Relaxed crystal structures

Ag2PdCl6 (Fm-3m), relaxed in r2SCAN+rVV10:
{"group": "Fm-3m", "cell": {"a": 9.253}, "sites": [["Ag", "8c", 0.25, 0.25, 0.25], ["Pd", "4a", 0, 0, 0], ["Cl", "24e", 0.248, 0, 0]]}
